Relaxed structures: Cd(0001) on N-ended TaN(11−21) (ε-TaN structure)

The metal film is strained to fit the substrate, and the learned potential PET-MAD placed it. DFT then relaxed the substrate's upper half and the film's two nearest planes, with the rest of the film rigid.

The substrate's slab alone (45 N and 45 Ta atoms), relaxed in r2SCAN+rVV10:
90
Lattice="5.9465 0 0 2.5367 17.6581 0 0 0 30.4524" pbc="T T F"
N 3.052 0.586 5.503
Ta 0.936 1.137 5.503
N 5.776 2.947 5.5
Ta 5.533 5.121 5.502
N 3.898 6.472 5.503
Ta 1.782 7.023 5.503
N 6.622 8.833 5.5
Ta 6.379 11.007 5.502
N 4.743 12.358 5.503
Ta 2.627 12.909 5.503
N 7.468 14.719 5.5
Ta 7.224 16.893 5.502
N 1.604 5.009 5.946
N 2.45 10.895 5.946
N 3.295 16.781 5.946
Ta 4.017 2.227 6.273
Ta 4.863 8.114 6.273
Ta 5.708 13.999 6.273
Ta 0.992 3.452 7.27
Ta 3.235 5.393 7.268
Ta 1.837 9.338 7.27
Ta 4.081 11.279 7.268
Ta 2.683 15.224 7.27
Ta 4.927 17.165 7.268
N 1.209 1.311 7.514
N 5.324 4.874 7.514
N 2.055 7.197 7.514
N 6.169 10.76 7.514
N 2.901 13.083 7.514
N 7.015 16.646 7.514
N 3.093 3.297 7.776
N 3.938 9.183 7.776
N 4.784 15.069 7.776
Ta 5.368 0.669 8.24
Ta 6.213 6.555 8.24
Ta 7.059 12.441 8.24
Ta 2.4 1.805 9.216
Ta 4.664 3.767 9.216
Ta 3.246 7.691 9.216
Ta 5.51 9.653 9.216
Ta 4.091 13.577 9.216
Ta 6.356 15.539 9.216
N 0.802 3.241 9.424
N 3.47 5.553 9.424
N 1.648 9.127 9.424
N 4.315 11.439 9.424
N 2.493 15.014 9.424
N 5.161 17.325 9.424
N 4.484 1.687 9.768
N 5.33 7.573 9.768
N 6.176 13.459 9.768
Ta 1.691 4.901 10.212
Ta 2.537 10.785 10.213
Ta 3.38 16.673 10.214
Ta 3.84 0.141 11.139
Ta 6.111 2.102 11.135
Ta 4.691 6.025 11.138
Ta 6.96 7.989 11.133
Ta 5.535 11.912 11.138
Ta 7.803 13.874 11.135
N 4.858 3.915 11.337
N 5.703 9.8 11.336
N 6.546 15.688 11.335
N 2.227 1.568 11.385
N 3.077 7.454 11.389
N 3.921 13.341 11.39
N 5.893 0.075 11.77
N 6.744 5.961 11.768
N 7.589 11.844 11.766
Ta 3.081 3.236 12.153
Ta 3.934 9.117 12.171
Ta 4.781 15.001 12.178
Ta 1.633 0.19 13.056
Ta 6.056 4.232 13.134
Ta 2.486 6.078 13.051
Ta 6.896 10.116 13.127
Ta 3.326 11.965 13.051
Ta 7.736 16.013 13.12
N 4.514 5.831 13.297
N 5.358 11.718 13.296
N 6.199 17.623 13.299
Ta 5.027 1.423 13.615
N 2.103 4.217 13.559
Ta 5.862 7.299 13.618
N 2.942 10.104 13.565
Ta 6.7 13.185 13.618
N 3.78 15.993 13.568
N 5.006 3.166 14.328
N 5.803 9.058 14.298
N 6.608 14.952 14.26

The strained film alone (56 Cd atoms), relaxed in r2SCAN+rVV10:
56
Lattice="5.9465 0 0 2.5367 17.6581 0 0 0 30.4524" pbc="T T F"
Cd 3.033 1.01 16.446
Cd 1.702 3.538 16.439
Cd 4.662 3.532 16.434
Cd 3.344 6.064 16.417
Cd 4.968 8.58 16.407
Cd 3.632 11.107 16.449
Cd 5.274 13.62 16.398
Cd 3.924 16.147 16.442
Cd 6.899 16.143 16.446
Cd 6.006 1.009 16.466
Cd 6.311 6.049 16.452
Cd 1.997 8.579 16.462
Cd 6.605 11.092 16.463
Cd 2.291 13.62 16.451
Cd 1.642 1.887 19.244
Cd 4.616 1.885 19.242
Cd 3.269 4.402 19.239
Cd 6.245 4.406 19.236
Cd 1.941 6.928 19.237
Cd 4.911 6.924 19.237
Cd 3.585 9.46 19.239
Cd 5.214 11.976 19.245
Cd 3.881 14.497 19.229
Cd 6.85 14.499 19.248
Cd 2.543 17.019 19.245
Cd 5.517 17.021 19.238
Cd 6.551 9.454 19.257
Cd 2.24 11.979 19.251
Cd 3.029 1.026 21.996
Cd 6.002 1.026 21.996
Cd 1.692 3.548 21.996
Cd 4.665 3.548 21.996
Cd 3.329 6.071 21.996
Cd 6.302 6.071 21.996
Cd 1.992 8.594 21.996
Cd 4.965 8.594 21.996
Cd 3.629 11.116 21.996
Cd 6.602 11.116 21.996
Cd 2.292 13.639 21.996
Cd 5.265 13.639 21.996
Cd 3.929 16.161 21.996
Cd 6.902 16.161 21.996
Cd 1.592 1.867 24.782
Cd 4.565 1.867 24.782
Cd 3.229 4.389 24.782
Cd 6.202 4.389 24.782
Cd 1.892 6.912 24.782
Cd 4.865 6.912 24.782
Cd 3.529 9.434 24.782
Cd 6.502 9.434 24.782
Cd 2.192 11.957 24.782
Cd 5.165 11.957 24.782
Cd 3.829 14.48 24.782
Cd 6.802 14.48 24.782
Cd 2.492 17.002 24.782
Cd 5.465 17.002 24.782

The substrate's slab alone (45 N and 45 Ta atoms), relaxed in r2SCAN+rVV10:
90
Lattice="5.9465 0 0 2.5367 17.6581 0 0 0 30.4524" pbc="T T F"
N 3.052 0.586 5.503
Ta 0.936 1.137 5.503
N 5.776 2.947 5.5
Ta 5.533 5.121 5.502
N 3.898 6.472 5.503
Ta 1.782 7.023 5.503
N 6.622 8.833 5.5
Ta 6.379 11.007 5.502
N 4.743 12.358 5.503
Ta 2.627 12.909 5.503
N 7.468 14.719 5.5
Ta 7.224 16.893 5.502
N 1.604 5.009 5.946
N 2.45 10.895 5.946
N 3.295 16.781 5.946
Ta 4.017 2.227 6.273
Ta 4.863 8.114 6.273
Ta 5.708 13.999 6.273
Ta 0.992 3.452 7.27
Ta 3.235 5.393 7.268
Ta 1.837 9.338 7.27
Ta 4.081 11.279 7.268
Ta 2.683 15.224 7.27
Ta 4.927 17.165 7.268
N 1.209 1.311 7.514
N 5.324 4.874 7.514
N 2.055 7.197 7.514
N 6.169 10.76 7.514
N 2.901 13.083 7.514
N 7.015 16.646 7.514
N 3.093 3.297 7.776
N 3.938 9.183 7.776
N 4.784 15.069 7.776
Ta 5.368 0.669 8.24
Ta 6.213 6.555 8.24
Ta 7.059 12.441 8.24
Ta 2.4 1.805 9.216
Ta 4.664 3.767 9.216
Ta 3.246 7.691 9.216
Ta 5.51 9.653 9.216
Ta 4.091 13.577 9.216
Ta 6.356 15.539 9.216
N 0.802 3.241 9.424
N 3.47 5.553 9.424
N 1.648 9.127 9.424
N 4.315 11.439 9.424
N 2.493 15.014 9.424
N 5.161 17.325 9.424
N 4.484 1.687 9.768
N 5.33 7.573 9.768
N 6.176 13.459 9.768
Ta 1.689 4.901 10.219
Ta 2.535 10.787 10.219
Ta 3.38 16.673 10.219
Ta 3.844 0.139 11.139
Ta 6.112 2.103 11.136
Ta 4.69 6.025 11.139
Ta 6.958 7.989 11.136
Ta 5.536 11.911 11.139
Ta 7.803 13.875 11.136
N 4.857 3.914 11.34
N 5.702 9.8 11.34
N 6.548 15.686 11.34
N 2.229 1.566 11.389
N 3.075 7.452 11.389
N 3.92 13.338 11.389
N 5.895 0.076 11.773
N 6.74 5.962 11.773
N 7.586 11.848 11.773
Ta 3.085 3.232 12.163
Ta 3.931 9.118 12.163
Ta 4.777 15.004 12.163
Ta 1.642 0.186 13.055
Ta 6.051 4.229 13.136
Ta 2.488 6.072 13.055
Ta 6.896 10.116 13.136
Ta 3.333 11.958 13.055
Ta 7.742 16.002 13.136
N 4.514 5.835 13.3
N 5.359 11.721 13.3
N 6.205 17.607 13.3
Ta 5.025 1.413 13.618
N 2.099 4.214 13.563
Ta 5.87 7.299 13.618
N 2.944 10.1 13.563
Ta 6.716 13.185 13.618
N 3.79 15.986 13.563
N 4.997 3.161 14.319
N 5.843 9.047 14.319
N 6.688 14.933 14.319

The strained film alone (56 Cd atoms), relaxed in r2SCAN+rVV10:
56
Lattice="5.9465 0 0 2.5367 17.6581 0 0 0 30.4524" pbc="T T F"
Cd 1.232 0.036 16.405
Cd 4.206 0.036 16.405
Cd 2.869 2.558 16.405
Cd 5.842 2.558 16.405
Cd 1.532 5.081 16.405
Cd 4.506 5.081 16.405
Cd 3.169 7.604 16.405
Cd 6.142 7.604 16.405
Cd 1.832 10.126 16.405
Cd 4.806 10.126 16.405
Cd 3.469 12.649 16.405
Cd 6.442 12.649 16.405
Cd 5.106 15.171 16.405
Cd 8.079 15.171 16.405
Cd 2.853 0.913 19.235
Cd 5.826 0.913 19.235
Cd 1.517 3.436 19.235
Cd 4.49 3.436 19.235
Cd 3.153 5.958 19.235
Cd 6.126 5.958 19.235
Cd 1.817 8.481 19.235
Cd 4.79 8.481 19.235
Cd 3.453 11.004 19.235
Cd 6.426 11.004 19.235
Cd 2.117 13.526 19.235
Cd 5.09 13.526 19.235
Cd 3.753 16.049 19.235
Cd 6.726 16.049 19.235
Cd 1.259 0.048 22.014
Cd 4.233 0.048 22.014
Cd 2.896 2.571 22.014
Cd 5.869 2.571 22.014
Cd 1.559 5.093 22.014
Cd 4.533 5.093 22.014
Cd 3.196 7.616 22.014
Cd 6.169 7.616 22.014
Cd 1.859 10.139 22.014
Cd 4.833 10.139 22.014
Cd 3.496 12.661 22.014
Cd 6.469 12.661 22.014
Cd 5.133 15.184 22.014
Cd 8.106 15.184 22.014
Cd 2.796 0.889 24.8
Cd 5.769 0.889 24.8
Cd 1.459 3.412 24.8
Cd 4.433 3.412 24.8
Cd 3.096 5.934 24.8
Cd 6.069 5.934 24.8
Cd 1.759 8.457 24.8
Cd 4.733 8.457 24.8
Cd 3.396 10.979 24.8
Cd 6.369 10.979 24.8
Cd 2.06 13.502 24.8
Cd 5.033 13.502 24.8
Cd 3.696 16.025 24.8
Cd 6.669 16.025 24.8
